Relaxed structures from a DFT study of PH3 adsorbed on bare Ir(111)

They can include metastable forms and reference structures, such as a clean host or a free molecule. Learned potentials proposed many of the starting structures, and made any amorphous part.

A slab (H3Ir64P), relaxed in r2SCAN+rVV10 with the first 32 atoms held:
68
Lattice="10.8437 0 0 -5.4218 9.3909 0 0 0 24" pbc="T T F"
Ir 0 1.565 5
Ir 2.711 1.565 5
Ir 5.422 1.565 5
Ir 8.133 1.565 5
Ir -1.355 3.913 5
Ir 1.355 3.913 5
Ir 4.066 3.913 5
Ir 6.777 3.913 5
Ir -2.711 6.261 5
Ir 0 6.261 5
Ir 2.711 6.261 5
Ir 5.422 6.261 5
Ir -4.066 8.608 5
Ir -1.355 8.608 5
Ir 1.355 8.608 5
Ir 4.066 8.608 5
Ir 1.355 0.783 7.213
Ir 4.066 0.783 7.213
Ir 6.777 0.783 7.213
Ir 9.488 0.783 7.213
Ir 0 3.13 7.213
Ir 2.711 3.13 7.213
Ir 5.422 3.13 7.213
Ir 8.133 3.13 7.213
Ir -1.355 5.478 7.213
Ir 1.355 5.478 7.213
Ir 4.066 5.478 7.213
Ir 6.777 5.478 7.213
Ir -2.711 7.826 7.213
Ir 0 7.826 7.213
Ir 2.711 7.826 7.213
Ir 5.422 7.826 7.213
Ir 4.073 2.345 9.39
Ir 6.783 2.345 9.39
Ir -1.347 2.35 9.391
Ir 1.36 2.351 9.393
Ir -2.699 4.695 9.391
Ir 0.007 4.704 9.408
Ir 2.711 4.695 9.39
Ir 5.428 4.691 9.39
Ir -4.055 7.039 9.393
Ir -1.341 7.034 9.408
Ir 1.351 7.034 9.408
Ir 4.066 7.038 9.393
Ir -5.416 9.387 9.389
Ir -2.701 9.384 9.393
Ir 0.007 9.381 9.391
Ir 2.713 9.382 9.391
Ir 0.004 1.56 11.563
Ir 2.714 1.564 11.561
Ir 5.427 1.566 11.563
Ir 8.138 1.561 11.563
Ir -1.365 3.893 11.558
Ir 1.373 3.891 11.564
Ir 4.073 3.909 11.565
Ir 6.779 3.907 11.563
Ir -2.73 6.254 11.564
Ir 2.741 6.256 11.56
Ir 5.427 6.258 11.561
Ir -4.066 8.609 11.564
Ir -1.36 8.63 11.56
Ir 1.367 8.625 11.562
Ir 4.073 8.607 11.563
Ir 0.005 6.258 11.717
P -0.005 6.259 13.942
H -0.426 5.085 14.601
H 1.216 6.486 14.61
H -0.817 7.206 14.6

A slab (H3Ir64P), relaxed in r2SCAN+rVV10 with the first 32 atoms held:
68
Lattice="10.8437 0 0 -5.4218 9.3909 0 0 0 24" pbc="T T F"
Ir 0 1.565 5
Ir 2.711 1.565 5
Ir 5.422 1.565 5
Ir 8.133 1.565 5
Ir -1.355 3.913 5
Ir 1.355 3.913 5
Ir 4.066 3.913 5
Ir 6.777 3.913 5
Ir -2.711 6.261 5
Ir 0 6.261 5
Ir 2.711 6.261 5
Ir 5.422 6.261 5
Ir -4.066 8.608 5
Ir -1.355 8.608 5
Ir 1.355 8.608 5
Ir 4.066 8.608 5
Ir 1.355 0.783 7.213
Ir 4.066 0.783 7.213
Ir 6.777 0.783 7.213
Ir 9.488 0.783 7.213
Ir 0 3.13 7.213
Ir 2.711 3.13 7.213
Ir 5.422 3.13 7.213
Ir 8.133 3.13 7.213
Ir -1.355 5.478 7.213
Ir 1.355 5.478 7.213
Ir 4.066 5.478 7.213
Ir 6.777 5.478 7.213
Ir -2.711 7.826 7.213
Ir 0 7.826 7.213
Ir 2.711 7.826 7.213
Ir 5.422 7.826 7.213
Ir 1.367 2.342 9.388
Ir 4.072 2.336 9.395
Ir 6.776 2.345 9.392
Ir -1.353 2.35 9.386
Ir -2.702 4.702 9.397
Ir 0.002 4.699 9.389
Ir 2.719 4.691 9.385
Ir 5.43 4.693 9.388
Ir -4.048 7.041 9.399
Ir -1.355 7.048 9.411
Ir 1.355 7.043 9.387
Ir 4.075 7.038 9.388
Ir -5.406 9.382 9.385
Ir -2.695 9.381 9.407
Ir -0.005 9.381 9.408
Ir 2.71 9.387 9.387
Ir -0.003 1.565 11.557
Ir 2.679 1.605 11.587
Ir 5.457 1.582 11.585
Ir 8.138 1.564 11.558
Ir -1.35 3.891 11.558
Ir 1.359 3.91 11.557
Ir 4.072 3.928 11.561
Ir 6.777 3.911 11.559
Ir 0.055 6.229 11.562
Ir 2.719 6.259 11.559
Ir 5.408 6.25 11.563
Ir -4.123 8.627 11.559
Ir 1.393 8.602 11.56
Ir 4.065 8.61 11.557
Ir -2.728 6.219 11.666
Ir -1.331 8.595 11.726
H 4.076 0.794 12.624
P -2.027 7.343 13.481
H -1.099 6.771 14.379
H -2.939 7.923 14.393

A slab (H3Ir64P), relaxed in rev-vdW-DF2 with the first 32 atoms held:
68
Lattice="10.9141 0 0 -5.4571 9.4519 0 0 0 24.156" pbc="T T F"
Ir 0 1.575 5.033
Ir 2.729 1.575 5.033
Ir 5.457 1.575 5.033
Ir 8.186 1.575 5.033
Ir -1.364 3.938 5.033
Ir 1.364 3.938 5.033
Ir 4.092 3.938 5.033
Ir 6.821 3.938 5.033
Ir -2.729 6.302 5.033
Ir 0 6.302 5.033
Ir 2.729 6.302 5.033
Ir 5.457 6.302 5.033
Ir -4.092 8.664 5.033
Ir -1.364 8.664 5.033
Ir 1.364 8.664 5.033
Ir 4.092 8.664 5.033
Ir 1.364 0.788 7.26
Ir 4.092 0.788 7.26
Ir 6.821 0.788 7.26
Ir 9.55 0.788 7.26
Ir 0 3.15 7.26
Ir 2.729 3.15 7.26
Ir 5.457 3.15 7.26
Ir 8.186 3.15 7.26
Ir -1.364 5.514 7.26
Ir 1.364 5.514 7.26
Ir 4.092 5.514 7.26
Ir 6.821 5.514 7.26
Ir -2.729 7.877 7.26
Ir 0 7.877 7.26
Ir 2.729 7.877 7.26
Ir 5.457 7.877 7.26
Ir -1.357 2.365 9.452
Ir 1.368 2.366 9.453
Ir 4.098 2.361 9.451
Ir 6.826 2.36 9.451
Ir -2.718 4.726 9.452
Ir 0.006 4.736 9.47
Ir 2.728 4.726 9.451
Ir 5.462 4.723 9.451
Ir -4.083 7.085 9.454
Ir -1.351 7.08 9.469
Ir 1.358 7.08 9.47
Ir 4.092 7.084 9.453
Ir -5.452 9.449 9.45
Ir -2.72 9.446 9.453
Ir 0.006 9.443 9.452
Ir 2.73 9.444 9.452
Ir 0.002 1.571 11.639
Ir 2.73 1.575 11.637
Ir 5.461 1.577 11.639
Ir 8.19 1.571 11.638
Ir -1.375 3.919 11.633
Ir 1.381 3.918 11.64
Ir 4.098 3.936 11.64
Ir 6.822 3.934 11.638
Ir -2.749 6.296 11.64
Ir 2.757 6.297 11.635
Ir 5.461 6.3 11.637
Ir -4.094 8.665 11.64
Ir -1.371 8.687 11.636
Ir 1.374 8.681 11.638
Ir 4.098 8.664 11.639
Ir 0.004 6.3 11.782
P -0.008 6.301 14.03
H -0.64 5.215 14.691
H 1.242 6.3 14.703
H -0.639 7.387 14.692

A slab (H3Ir64P), relaxed in vdW-DF2 with the first 32 atoms held:
68
Lattice="11.2731 0 0 -5.6365 9.7628 0 0 0 24.9504" pbc="T T F"
Ir 0 1.627 5.198
Ir 2.818 1.627 5.198
Ir 5.637 1.627 5.198
Ir 8.455 1.627 5.198
Ir -1.409 4.068 5.198
Ir 1.409 4.068 5.198
Ir 4.227 4.068 5.198
Ir 7.045 4.068 5.198
Ir -2.818 6.509 5.198
Ir 0 6.509 5.198
Ir 2.818 6.509 5.198
Ir 5.637 6.509 5.198
Ir -4.227 8.949 5.198
Ir -1.409 8.949 5.198
Ir 1.409 8.949 5.198
Ir 4.227 8.949 5.198
Ir 1.409 0.814 7.499
Ir 4.227 0.814 7.499
Ir 7.045 0.814 7.499
Ir 9.864 0.814 7.499
Ir 0 3.254 7.499
Ir 2.818 3.254 7.499
Ir 5.637 3.254 7.499
Ir 8.455 3.254 7.499
Ir -1.409 5.695 7.499
Ir 1.409 5.695 7.499
Ir 4.227 5.695 7.499
Ir 7.045 5.695 7.499
Ir -2.818 8.136 7.499
Ir 0 8.136 7.499
Ir 2.818 8.136 7.499
Ir 5.637 8.136 7.499
Ir -1.404 2.447 9.757
Ir 1.409 2.448 9.759
Ir 4.229 2.44 9.756
Ir 7.047 2.44 9.756
Ir -2.808 4.884 9.757
Ir 0.003 4.899 9.783
Ir 2.812 4.885 9.757
Ir 5.638 4.88 9.756
Ir -4.219 7.32 9.759
Ir -1.395 7.314 9.781
Ir 1.395 7.311 9.783
Ir 4.222 7.319 9.758
Ir -5.635 9.762 9.756
Ir -2.812 9.756 9.759
Ir 0.003 9.753 9.757
Ir 2.816 9.755 9.757
Ir 0 1.624 12.02
Ir 2.819 1.627 12.018
Ir 5.639 1.631 12.019
Ir 8.458 1.625 12.02
Ir -1.425 4.048 12.014
Ir 1.426 4.045 12.018
Ir 4.231 4.066 12.021
Ir 7.044 4.064 12.018
Ir -2.845 6.504 12.018
Ir 2.848 6.506 12.017
Ir 5.638 6.508 12.018
Ir -4.232 8.952 12.02
Ir -1.419 8.976 12.017
Ir 1.418 8.971 12.016
Ir 4.23 8.95 12.02
Ir 0.003 6.507 12.241
P -0.008 6.512 14.526
H -1.006 5.765 15.188
H 1.136 6.026 15.196
H -0.161 7.75 15.188

A slab (H3Ir64P), relaxed in RPBE with the first 32 atoms held:
68
Lattice="10.9911 0 0 -5.4956 9.5186 0 0 0 24.3264" pbc="T T F"
Ir 0 1.586 5.068
Ir 2.748 1.586 5.068
Ir 5.496 1.586 5.068
Ir 8.244 1.586 5.068
Ir -1.373 3.966 5.068
Ir 1.373 3.966 5.068
Ir 4.121 3.966 5.068
Ir 6.869 3.966 5.068
Ir -2.748 6.346 5.068
Ir 0 6.346 5.068
Ir 2.748 6.346 5.068
Ir 5.496 6.346 5.068
Ir -4.121 8.725 5.068
Ir -1.373 8.725 5.068
Ir 1.373 8.725 5.068
Ir 4.121 8.725 5.068
Ir 1.373 0.794 7.311
Ir 4.121 0.794 7.311
Ir 6.869 0.794 7.311
Ir 9.617 0.794 7.311
Ir 0 3.173 7.311
Ir 2.748 3.173 7.311
Ir 5.496 3.173 7.311
Ir 8.244 3.173 7.311
Ir -1.373 5.553 7.311
Ir 1.373 5.553 7.311
Ir 4.121 5.553 7.311
Ir 6.869 5.553 7.311
Ir -2.748 7.932 7.311
Ir 0 7.932 7.311
Ir 2.748 7.932 7.311
Ir 5.496 7.932 7.311
Ir -1.366 2.383 9.515
Ir 1.378 2.384 9.517
Ir 4.127 2.377 9.514
Ir 6.874 2.377 9.513
Ir -2.737 4.759 9.515
Ir 0.006 4.771 9.535
Ir 2.747 4.76 9.514
Ir 5.5 4.756 9.514
Ir -4.111 7.135 9.517
Ir -1.358 7.13 9.535
Ir 1.367 7.128 9.535
Ir 4.12 7.134 9.516
Ir -5.49 9.515 9.513
Ir -2.738 9.511 9.517
Ir 0.006 9.509 9.515
Ir 2.749 9.51 9.515
Ir 0.003 1.581 11.717
Ir 2.75 1.585 11.714
Ir 5.5 1.589 11.716
Ir 8.248 1.584 11.716
Ir -1.384 3.948 11.712
Ir 1.391 3.944 11.715
Ir 4.128 3.963 11.718
Ir 6.87 3.961 11.716
Ir -2.769 6.34 11.716
Ir 2.776 6.342 11.714
Ir 5.499 6.344 11.714
Ir -4.123 8.726 11.717
Ir -1.379 8.747 11.715
Ir 1.385 8.744 11.713
Ir 4.128 8.726 11.716
Ir 0.004 6.344 11.906
P 0.004 6.343 14.159
H -1.043 5.664 14.837
H 1.115 5.776 14.839
H -0.061 7.589 14.838

A slab (H3Ir64P), relaxed in rev-vdW-DF2 with the first 32 atoms held:
68
Lattice="10.9141 0 0 -5.4571 9.4519 0 0 0 24.156" pbc="T T F"
Ir 0 1.575 5.033
Ir 2.729 1.575 5.033
Ir 5.457 1.575 5.033
Ir 8.186 1.575 5.033
Ir -1.364 3.938 5.033
Ir 1.364 3.938 5.033
Ir 4.092 3.938 5.033
Ir 6.821 3.938 5.033
Ir -2.729 6.302 5.033
Ir 0 6.302 5.033
Ir 2.729 6.302 5.033
Ir 5.457 6.302 5.033
Ir -4.092 8.664 5.033
Ir -1.364 8.664 5.033
Ir 1.364 8.664 5.033
Ir 4.092 8.664 5.033
Ir 1.364 0.788 7.26
Ir 4.092 0.788 7.26
Ir 6.821 0.788 7.26
Ir 9.55 0.788 7.26
Ir 0 3.15 7.26
Ir 2.729 3.15 7.26
Ir 5.457 3.15 7.26
Ir 8.186 3.15 7.26
Ir -1.364 5.514 7.26
Ir 1.364 5.514 7.26
Ir 4.092 5.514 7.26
Ir 6.821 5.514 7.26
Ir -2.729 7.877 7.26
Ir 0 7.877 7.26
Ir 2.729 7.877 7.26
Ir 5.457 7.877 7.26
Ir -1.363 2.365 9.447
Ir 1.374 2.358 9.449
Ir 0.001 4.729 9.449
Ir 2.736 4.722 9.447
Ir 5.464 4.724 9.449
Ir 1.363 7.09 9.447
Ir 4.1 7.085 9.449
Ir -5.443 9.444 9.445
Ir 2.727 9.45 9.447
Ir 4.098 2.353 9.457
Ir 6.82 2.36 9.453
Ir -2.72 4.734 9.46
Ir -4.076 7.087 9.462
Ir -1.364 7.095 9.472
Ir -2.713 9.443 9.47
Ir -0.006 9.442 9.47
Ir -0.005 1.576 11.633
Ir 8.189 1.575 11.634
Ir -1.359 3.917 11.634
Ir 1.366 3.936 11.633
Ir 6.82 3.937 11.634
Ir 4.098 3.954 11.637
Ir 0.054 6.27 11.636
Ir 2.735 6.301 11.635
Ir 5.441 6.292 11.639
Ir -4.151 8.684 11.634
Ir 1.401 8.658 11.637
Ir 4.091 8.667 11.633
Ir 2.694 1.617 11.663
Ir 5.491 1.593 11.66
Ir -2.747 6.26 11.736
Ir -1.34 8.652 11.794
H 4.104 0.801 12.704
P -2.053 7.4 13.569
H -1.12 6.827 14.476
H -2.977 7.985 14.48

A slab (H3Ir64P), relaxed in vdW-DF2 with the first 32 atoms held:
68
Lattice="11.2731 0 0 -5.6365 9.7628 0 0 0 24.9504" pbc="T T F"
Ir 0 1.627 5.198
Ir 2.818 1.627 5.198
Ir 5.637 1.627 5.198
Ir 8.455 1.627 5.198
Ir -1.409 4.068 5.198
Ir 1.409 4.068 5.198
Ir 4.227 4.068 5.198
Ir 7.045 4.068 5.198
Ir -2.818 6.509 5.198
Ir 0 6.509 5.198
Ir 2.818 6.509 5.198
Ir 5.637 6.509 5.198
Ir -4.227 8.949 5.198
Ir -1.409 8.949 5.198
Ir 1.409 8.949 5.198
Ir 4.227 8.949 5.198
Ir 1.409 0.814 7.499
Ir 4.227 0.814 7.499
Ir 7.045 0.814 7.499
Ir 9.864 0.814 7.499
Ir 0 3.254 7.499
Ir 2.818 3.254 7.499
Ir 5.637 3.254 7.499
Ir 8.455 3.254 7.499
Ir -1.409 5.695 7.499
Ir 1.409 5.695 7.499
Ir 4.227 5.695 7.499
Ir 7.045 5.695 7.499
Ir -2.818 8.136 7.499
Ir 0 8.136 7.499
Ir 2.818 8.136 7.499
Ir 5.637 8.136 7.499
Ir 2.826 4.877 9.75
Ir -5.625 9.754 9.745
Ir 8.447 -0.001 9.752
Ir -1.413 2.446 9.751
Ir 1.42 2.434 9.754
Ir 4.231 2.427 9.765
Ir 7.039 2.438 9.761
Ir -2.812 4.899 9.774
Ir -0.002 4.886 9.755
Ir 5.643 4.88 9.754
Ir -4.207 7.321 9.77
Ir -1.411 7.329 9.784
Ir 1.405 7.325 9.75
Ir 4.235 7.318 9.754
Ir -0.018 9.749 9.789
Ir -2.803 9.75 9.778
Ir -0.008 1.63 12.012
Ir 5.681 1.646 12.046
Ir 8.458 1.627 12.013
Ir 2.768 1.674 12.047
Ir -1.405 4.046 12.013
Ir 1.412 4.06 12.012
Ir 4.233 4.086 12.017
Ir 7.042 4.069 12.015
Ir 0.077 6.466 12.008
Ir 2.829 6.508 12.014
Ir 5.62 6.498 12.018
Ir 1.45 8.938 12.019
Ir -4.31 8.978 12.003
Ir 4.22 8.953 12.012
Ir -2.838 6.457 12.16
Ir -1.375 8.917 12.233
H 4.249 0.806 13.058
P -2.151 7.642 14.02
H -1.235 7.071 14.932
H -3.075 8.213 14.926

A slab (H3Ir64P), relaxed in RPBE with the first 32 atoms held:
68
Lattice="10.9911 0 0 -5.4956 9.5186 0 0 0 24.3264" pbc="T T F"
Ir 0 1.586 5.068
Ir 2.748 1.586 5.068
Ir 5.496 1.586 5.068
Ir 8.244 1.586 5.068
Ir -1.373 3.966 5.068
Ir 1.373 3.966 5.068
Ir 4.121 3.966 5.068
Ir 6.869 3.966 5.068
Ir -2.748 6.346 5.068
Ir 0 6.346 5.068
Ir 2.748 6.346 5.068
Ir 5.496 6.346 5.068
Ir -4.121 8.725 5.068
Ir -1.373 8.725 5.068
Ir 1.373 8.725 5.068
Ir 4.121 8.725 5.068
Ir 1.373 0.794 7.311
Ir 4.121 0.794 7.311
Ir 6.869 0.794 7.311
Ir 9.617 0.794 7.311
Ir 0 3.173 7.311
Ir 2.748 3.173 7.311
Ir 5.496 3.173 7.311
Ir 8.244 3.173 7.311
Ir -1.373 5.553 7.311
Ir 1.373 5.553 7.311
Ir 4.121 5.553 7.311
Ir 6.869 5.553 7.311
Ir -2.748 7.932 7.311
Ir 0 7.932 7.311
Ir 2.748 7.932 7.311
Ir 5.496 7.932 7.311
Ir -1.373 2.382 9.51
Ir 1.385 2.374 9.512
Ir 4.127 2.369 9.52
Ir 6.868 2.377 9.517
Ir -2.739 4.769 9.526
Ir 0.001 4.763 9.514
Ir 2.756 4.755 9.51
Ir 5.503 4.757 9.513
Ir -4.103 7.136 9.526
Ir -1.373 7.144 9.537
Ir 1.372 7.139 9.511
Ir 4.13 7.134 9.512
Ir -5.48 9.509 9.51
Ir -2.732 9.508 9.533
Ir -0.006 9.508 9.535
Ir 2.746 9.516 9.511
Ir -0.004 1.587 11.711
Ir 2.714 1.629 11.742
Ir 5.53 1.604 11.741
Ir 8.247 1.585 11.712
Ir -1.368 3.943 11.712
Ir 1.377 3.963 11.711
Ir 4.127 3.982 11.715
Ir 6.869 3.964 11.713
Ir 0.058 6.314 11.716
Ir 2.755 6.345 11.713
Ir 5.48 6.335 11.717
Ir -4.182 8.745 11.712
Ir 1.413 8.718 11.716
Ir 4.12 8.728 11.711
Ir -2.764 6.304 11.83
Ir -1.349 8.711 11.893
H 4.136 0.802 12.774
P -2.064 7.448 13.667
H -1.136 6.877 14.582
H -2.982 8.02 14.592
